Relaxed surfaces of ZrHf3N2 (Pm)

Miller indices refer to the conventional cell with roughly a = 5.5 Å, b = 3.2 Å, c = 5.2 Å, beta = 89.5°. A slab's termination, or an adsorbate's site, needn't be the most stable one. Unless it was free, the lattice is the bulk crystal's, which may come from another functional.

A (111) slab (12 Hf, 8 N and 4 Zr atoms), relaxed in RPBE with the first 12 atoms held:
24
Lattice="6.4368 0 0 -1.6941 5.9811 0 0 0 23.9407" pbc="T T F"
N -0.089 4.894 6.339
Hf 1.572 3.442 6.374
Hf 4.795 3.316 6.483
Zr -0.068 0.466 6.741
Hf 3.038 0.612 6.711
N 3.102 2.63 7.737
Hf -0.09 4.807 8.741
Hf 3.132 4.601 8.853
N -0.079 0.296 8.989
Hf 1.424 1.998 9.091
Zr 4.646 1.793 9.202
N 1.435 3.966 10.209
Hf 6.36 0.121 11.183
Hf 1.443 5.939 11.337
N 4.707 1.597 11.534
Hf -0.248 3.309 11.622
Zr 2.964 3.149 11.68
N -0.234 5.317 12.703
Hf 1.472 1.308 13.758
Hf 4.629 1.482 13.767
Hf 4.583 4.62 14.039
N 3.01 3.017 14.119
Zr 1.376 4.478 14.067
N 6.226 0.567 14.73

A (111) slab (12 Hf, 8 N and 4 Zr atoms), relaxed in RPBE with the first 12 atoms held:
24
Lattice="6.4368 0 0 -1.6941 5.9811 0 0 0 23.9407" pbc="T T F"
N 6.231 0.554 6.704
N 3.016 3.002 7.322
Zr 1.369 4.457 7.376
Hf 4.582 4.608 7.4
Hf 1.486 1.292 7.675
Hf 4.655 1.479 7.688
N -0.232 5.288 8.741
Zr 2.978 3.115 9.747
Hf -0.244 3.32 9.858
N 4.69 1.618 9.961
Hf 1.464 5.923 10.097
Hf 6.373 0.148 10.209
N 1.46 3.963 11.224
Zr 4.671 1.808 12.261
Hf 1.46 1.971 12.344
N -0.071 0.3 12.429
Hf 3.156 4.606 12.611
Hf -0.061 4.784 12.668
N 3.118 2.624 13.71
Zr -0.04 0.463 14.686
Hf 3.058 0.593 14.72
Hf 4.806 3.318 14.967
Hf 1.579 3.419 15.061
N -0.074 4.883 15.092

A (111) slab with H added as an adsorbate (1 H, 12 Hf, 8 N and 4 Zr atoms), relaxed in RPBE with the first 12 atoms held:
25
Lattice="-1.6941 5.9811 0 -6.4368 0 0 0 0 23.9407" pbc="T T F"
N -0.205 0.554 6.704
N -3.42 3.002 7.322
Zr -5.068 4.457 7.376
Hf -1.855 4.608 7.4
Hf -4.951 1.292 7.675
Hf -1.782 1.479 7.688
N -6.669 5.288 8.741
Zr -3.459 3.115 9.747
Hf -6.68 3.32 9.858
N -1.746 1.618 9.961
Hf -4.973 5.923 10.097
Hf -0.064 0.148 10.209
N -4.979 3.959 11.226
Zr -1.767 1.802 12.269
Hf -4.974 1.969 12.344
N -6.506 0.293 12.431
Hf -3.282 4.599 12.61
Hf -6.499 4.784 12.662
N -3.322 2.624 13.662
Zr -6.478 0.451 14.672
Hf -3.389 0.638 14.756
Hf -1.653 3.325 14.996
Hf -4.846 3.437 15.072
N -6.509 4.882 15.07
H -3.254 2.395 16.117

A (111) slab with H added as an adsorbate (1 H, 12 Hf, 8 N and 4 Zr atoms), relaxed in RPBE with the first 12 atoms held:
25
Lattice="-1.6941 5.9811 0 -6.4368 0 0 0 0 23.9407" pbc="T T F"
N -6.526 4.894 6.339
Hf -4.864 3.442 6.374
Hf -1.642 3.316 6.483
Zr -6.505 0.466 6.741
Hf -3.399 0.612 6.711
N -3.335 2.63 7.737
Hf -6.527 4.807 8.741
Hf -3.305 4.601 8.853
N -6.516 0.296 8.989
Hf -5.013 1.998 9.091
Zr -1.791 1.793 9.202
N -5.002 3.966 10.209
Hf -0.078 0.113 11.187
Hf -4.996 5.936 11.337
N -1.731 1.6 11.523
Hf -6.675 3.311 11.619
Zr -3.455 3.17 11.677
N -6.661 5.326 12.714
Hf -4.966 1.329 13.729
Hf -1.821 1.471 13.741
N -3.405 3.045 14.104
Zr -5.073 4.469 14.101
Hf -1.801 4.625 14.092
N -0.219 0.621 14.698
H -6.708 4.268 15.304

A (111) slab with H added as an adsorbate (1 H, 12 Hf, 8 N and 4 Zr atoms), relaxed in RPBE with the first 12 atoms held:
25
Lattice="-1.6941 5.9811 0 -6.4368 0 0 0 0 23.9407" pbc="T T F"
N -0.205 0.554 6.704
N -3.42 3.002 7.322
Zr -5.068 4.457 7.376
Hf -1.855 4.608 7.4
Hf -4.951 1.292 7.675
Hf -1.782 1.479 7.688
N -6.669 5.288 8.741
Zr -3.459 3.115 9.747
Hf -6.68 3.32 9.858
N -1.746 1.618 9.961
Hf -4.973 5.923 10.097
Hf -0.064 0.148 10.209
N -4.973 3.961 11.223
Zr -1.767 1.803 12.256
Hf -4.978 1.973 12.344
N -6.505 0.3 12.439
Hf -3.275 4.604 12.607
Hf -6.497 4.788 12.661
N -3.32 2.619 13.722
Zr -6.531 0.481 14.711
Hf -3.378 0.606 14.741
Hf -1.615 3.332 14.968
Hf -4.863 3.445 15.037
N -6.525 4.92 15.058
H -1.74 1.404 15.771

A (111) slab with N added as an adsorbate (12 Hf, 9 N and 4 Zr atoms), relaxed in RPBE with the first 12 atoms held:
25
Lattice="-1.6941 5.9811 0 -6.4368 0 0 0 0 23.9407" pbc="T T F"
N -0.205 0.554 6.704
N -3.42 3.002 7.322
Zr -5.068 4.457 7.376
Hf -1.855 4.608 7.4
Hf -4.951 1.292 7.675
Hf -1.782 1.479 7.688
N -6.669 5.288 8.741
Zr -3.459 3.115 9.747
Hf -6.68 3.32 9.858
N -1.746 1.618 9.961
Hf -4.973 5.923 10.097
Hf -0.064 0.148 10.209
N -4.969 3.966 11.222
Zr -1.756 1.834 12.259
Hf -4.965 1.966 12.307
N -6.511 0.294 12.441
Hf -3.317 4.623 12.616
Hf -6.528 4.76 12.646
N -3.356 2.546 13.712
Zr -6.516 0.446 14.695
Hf -3.289 0.509 14.731
Hf -4.893 3.429 15.043
Hf -1.741 3.396 15.005
N -6.55 4.874 15.06
N -3.359 4.957 15.146

A (111) slab with N added as an adsorbate (12 Hf, 9 N and 4 Zr atoms), relaxed in RPBE with the first 12 atoms held:
25
Lattice="-1.6941 5.9811 0 -6.4368 0 0 0 0 23.9407" pbc="T T F"
N -6.526 4.894 6.339
Hf -4.864 3.442 6.374
Hf -1.642 3.316 6.483
Zr -6.505 0.466 6.741
Hf -3.399 0.612 6.711
N -3.335 2.63 7.737
Hf -6.527 4.807 8.741
Hf -3.305 4.601 8.853
N -6.516 0.296 8.989
Hf -5.013 1.998 9.091
Zr -1.791 1.793 9.202
N -5.002 3.966 10.209
Hf -0.074 0.106 11.185
Hf -4.991 5.934 11.337
N -1.728 1.596 11.548
Hf -6.644 3.285 11.632
Zr -3.453 3.153 11.661
N -6.643 5.397 12.678
Hf -5.051 1.313 13.831
Hf -1.76 1.442 13.797
N -6.632 3.027 14.026
Hf -1.801 4.507 14.009
N -3.395 2.988 14.096
Zr -5.065 4.419 14.074
N -0.276 0.364 14.807

A (102) slab (12 Hf, 8 N and 4 Zr atoms), relaxed in RPBE with the first 12 atoms held:
24
Lattice="3.2764 0 0 0 12.2483 0 0 0 23.9989" pbc="T T F"
N 1.638 5.862 9.89
Hf 1.638 8.08 10.4
Zr 0 1.257 10.737
N 0 9.5 11.048
Hf 0 5.483 11.382
Hf 1.638 10.909 11.719
N 1.638 0.864 12.279
Hf 1.638 3.081 12.79
Zr 0 8.507 13.127
N 0 4.501 13.437
Hf 0 0.484 13.771
Hf 1.638 5.91 14.109
N 1.638 11.016 7.778
Hf 1.638 0.771 8.185
N 0 2.225 8.51
Zr 0 6.333 8.474
Hf 0 10.273 8.773
Hf 1.638 3.643 9.22
N 1.638 8.129 14.712
Hf 1.638 10.415 15.334
Zr 0 3.808 15.595
Hf 0 7.726 16.04
N 0 11.878 15.96
Hf 1.638 1.099 16.241

A (102) slab with H added as an adsorbate (1 H, 24 Hf, 16 N and 8 Zr atoms), relaxed in RPBE with the first 24 atoms held:
49
Lattice="6.5527 0 0 0 12.2483 0 0 0 23.9989" pbc="T T F"
N 1.638 11.016 6.528
N 4.915 11.016 6.528
Hf 1.638 0.771 6.935
Hf 4.915 0.771 6.935
Zr 0 6.333 7.224
Zr 3.276 6.333 7.224
N 0 2.225 7.26
N 3.276 2.225 7.26
Hf 0 10.273 7.523
Hf 3.276 10.273 7.523
Hf 1.638 3.643 7.97
Hf 4.915 3.643 7.97
N 1.638 5.862 8.64
N 4.915 5.862 8.64
Hf 1.638 8.08 9.15
Hf 4.915 8.08 9.15
Zr 0 1.257 9.487
Zr 3.276 1.257 9.487
N 0 9.5 9.798
N 3.276 9.5 9.798
Hf 0 5.483 10.132
Hf 3.276 5.483 10.132
Hf 1.638 10.909 10.469
Hf 4.915 10.909 10.469
N 1.638 0.878 10.998
N 4.915 0.874 11.001
Hf 1.638 3.057 11.721
Hf 4.914 3.058 11.727
Zr 3.284 8.669 11.953
Zr 6.545 8.669 11.953
N 3.279 4.527 12.197
N 6.55 4.527 12.197
Hf 0.005 0.381 12.453
Hf 3.272 0.381 12.453
Hf 1.638 6.02 12.754
Hf 4.914 6.033 12.787
N 1.638 8.218 13.491
N 4.915 8.205 13.502
Hf 1.638 10.516 14.129
Hf 4.915 10.47 14.164
Zr 0 4.005 14.392
Zr 3.277 4.005 14.392
N 3.278 12.017 14.702
N 6.551 12.017 14.702
Hf 0.052 7.753 14.849
Hf 3.225 7.753 14.849
Hf 4.915 1.248 14.869
Hf 1.638 1.259 14.87
H 1.638 7.716 16.148

A (10-1) slab (9 Hf, 6 N and 3 Zr atoms), relaxed in RPBE with the first 10 atoms held:
18
Lattice="3.2764 0 0 0 7.6778 0 0 0 25.7389" pbc="T T F"
Hf 1.638 4.09 6.401
Zr 0 1.698 7.646
N 1.638 0.116 7.75
N 0 3.99 7.829
Hf 0 6.314 7.951
Hf 1.638 3.908 9.373
Hf 1.638 0.457 10.062
Zr 0 5.742 11.437
N 0 0.361 11.62
N 1.638 4.16 11.622
Hf 0 2.619 11.783
Hf 1.638 0.249 13.161
Hf 1.638 4.417 13.859
Zr 0 2.032 15.327
N 0 4.376 15.4
N 1.638 0.486 15.49
Hf 0 6.645 15.542
Hf 1.638 4.297 16.833

A (10-1) slab with H added as an adsorbate (1 H, 18 Hf, 12 N and 6 Zr atoms), relaxed in RPBE with the first 20 atoms held:
37
Lattice="6.5527 0 0 0 7.6778 0 0 0 25.7389" pbc="T T F"
Hf 1.638 4.304 6.399
Hf 4.915 4.304 6.399
N 1.638 0.501 7.739
N 4.915 0.501 7.739
Hf 0 6.657 7.679
Hf 3.276 6.657 7.679
N 0 4.389 7.831
N 3.276 4.389 7.831
Zr 0 2.045 7.916
Zr 3.276 2.045 7.916
Hf 1.638 4.437 9.374
Hf 4.915 4.437 9.374
Hf 1.638 0.238 10.062
Hf 4.915 0.238 10.062
Hf 0 2.631 11.438
Hf 3.276 2.631 11.438
N 0 0.361 11.619
N 3.276 0.361 11.619
N 1.638 4.16 11.617
N 4.915 4.16 11.617
Zr 0 5.747 11.788
Zr 3.276 5.749 11.786
Hf 1.636 0.457 13.161
Hf 4.917 0.457 13.161
Hf 1.643 3.931 13.863
Hf 4.91 3.931 13.863
Hf 0 6.343 15.241
Hf 3.277 6.327 15.301
N 0 4.014 15.413
N 3.277 4.011 15.408
N 1.638 0.132 15.472
N 4.916 0.132 15.472
Zr 0 1.706 15.545
Zr 3.277 1.726 15.574
Hf 1.598 4.1 16.861
Hf 4.955 4.1 16.862
H 0 4.249 18.136

A (10-1) slab with H added as an adsorbate (1 H, 18 Hf, 12 N and 6 Zr atoms), relaxed in RPBE with the first 20 atoms held:
37
Lattice="6.5527 0 0 0 7.6778 0 0 0 25.7389" pbc="T T F"
Hf 1.638 4.09 6.401
Hf 4.915 4.09 6.401
Zr 0 1.698 7.646
Zr 3.276 1.698 7.646
N 1.638 0.116 7.75
N 4.915 0.116 7.75
N 0 3.99 7.829
N 3.276 3.99 7.829
Hf 0 6.314 7.951
Hf 3.276 6.314 7.951
Hf 1.638 3.908 9.373
Hf 4.915 3.908 9.373
Hf 1.638 0.457 10.062
Hf 4.915 0.457 10.062
Zr 0 5.742 11.437
Zr 3.276 5.742 11.437
N 0 0.361 11.62
N 3.276 0.361 11.62
N 1.638 4.16 11.622
N 4.915 4.16 11.622
Hf 0 2.623 11.788
Hf 3.276 2.621 11.787
Hf 1.635 0.247 13.16
Hf 4.918 0.247 13.16
Hf 1.643 4.418 13.861
Hf 4.909 4.418 13.861
Zr 0 2.022 15.271
Zr 3.276 2.04 15.331
N 0 4.371 15.413
N 3.276 4.377 15.407
N 1.638 0.489 15.482
N 4.914 0.489 15.482
Hf 3.276 6.638 15.546
Hf 0 6.656 15.515
Hf 1.597 4.3 16.863
Hf 4.955 4.299 16.863
H 0 4.071 18.128

A (10-1) slab with N added as an adsorbate (18 Hf, 13 N and 6 Zr atoms), relaxed in RPBE with the first 20 atoms held:
37
Lattice="6.5527 0 0 0 7.6778 0 0 0 25.7389" pbc="T T F"
Hf 1.638 4.304 6.399
Hf 4.915 4.304 6.399
N 1.638 0.501 7.739
N 4.915 0.501 7.739
Hf 0 6.657 7.679
Hf 3.276 6.657 7.679
N 0 4.389 7.831
N 3.276 4.389 7.831
Zr 0 2.045 7.916
Zr 3.276 2.045 7.916
Hf 1.638 4.437 9.374
Hf 4.915 4.437 9.374
Hf 1.638 0.238 10.062
Hf 4.915 0.238 10.062
Hf 0 2.631 11.438
Hf 3.276 2.631 11.438
N 0 0.361 11.619
N 3.276 0.361 11.619
N 1.638 4.16 11.617
N 4.915 4.16 11.617
Zr 3.276 5.747 11.792
Zr 0 5.75 11.79
Hf 1.641 0.462 13.175
Hf 4.912 0.462 13.175
Hf 1.648 3.911 13.864
Hf 4.905 3.911 13.864
Hf 3.276 6.308 15.22
N 0 3.92 15.295
N 3.276 3.976 15.423
Hf 0 6.319 15.443
N 1.644 0.128 15.503
N 4.909 0.128 15.503
Zr 0 1.706 15.601
Zr 3.276 1.695 15.587
Hf 1.573 4.202 16.924
Hf 4.979 4.202 16.924
N 0 5.4 17.44

A (10-1) slab with N added as an adsorbate (18 Hf, 13 N and 6 Zr atoms), relaxed in RPBE with the first 20 atoms held:
37
Lattice="6.5527 0 0 0 7.6778 0 0 0 25.7389" pbc="T T F"
Hf 1.638 4.09 6.401
Hf 4.915 4.09 6.401
Zr 0 1.698 7.646
Zr 3.276 1.698 7.646
N 1.638 0.116 7.75
N 4.915 0.116 7.75
N 0 3.99 7.829
N 3.276 3.99 7.829
Hf 0 6.314 7.951
Hf 3.276 6.314 7.951
Hf 1.638 3.908 9.373
Hf 4.915 3.908 9.373
Hf 1.638 0.457 10.062
Hf 4.915 0.457 10.062
Zr 0 5.742 11.437
Zr 3.276 5.742 11.437
N 0 0.361 11.62
N 3.276 0.361 11.62
N 1.638 4.16 11.622
N 4.915 4.16 11.622
Hf 0 2.619 11.791
Hf 3.276 2.622 11.794
Hf 1.642 0.243 13.173
Hf 4.911 0.243 13.173
Hf 1.65 4.433 13.863
Hf 4.903 4.433 13.863
Zr 3.276 2.058 15.248
N 0 4.447 15.29
N 3.276 4.409 15.423
N 1.638 0.482 15.514
N 4.915 0.483 15.514
Zr 0.001 2.045 15.479
Hf 0 6.654 15.561
Hf 3.276 6.667 15.557
Hf 1.572 4.194 16.926
Hf 4.98 4.193 16.926
N 0 3.026 17.491

A (10-1) slab with N added as an adsorbate (18 Hf, 13 N and 6 Zr atoms), relaxed in RPBE with the first 20 atoms held:
37
Lattice="6.5527 0 0 0 7.6778 0 0 0 25.7389" pbc="T T F"
Hf 1.638 4.09 6.401
Hf 4.915 4.09 6.401
Zr 0 1.698 7.646
Zr 3.276 1.698 7.646
N 1.638 0.116 7.75
N 4.915 0.116 7.75
N 0 3.99 7.829
N 3.276 3.99 7.829
Hf 0 6.314 7.951
Hf 3.276 6.314 7.951
Hf 1.638 3.908 9.373
Hf 4.915 3.908 9.373
Hf 1.638 0.457 10.062
Hf 4.915 0.457 10.062
Zr 0 5.742 11.437
Zr 3.276 5.742 11.437
N 0 0.361 11.62
N 3.276 0.361 11.62
N 1.638 4.16 11.622
N 4.915 4.16 11.622
Hf 0 2.622 11.779
Hf 3.276 2.624 11.781
Hf 1.64 0.252 13.172
Hf 4.913 0.252 13.172
Hf 1.641 4.427 13.865
Hf 4.912 4.427 13.865
Zr 0 2.022 15.325
Zr 3.277 2.015 15.334
N 0 4.316 15.291
N 3.276 4.349 15.403
N 1.638 0.495 15.512
N 4.915 0.495 15.512
Hf 3.276 6.616 15.477
Hf 0 6.64 15.698
Hf 1.576 4.416 16.933
Hf 4.976 4.417 16.933
N 0 5.55 17.595
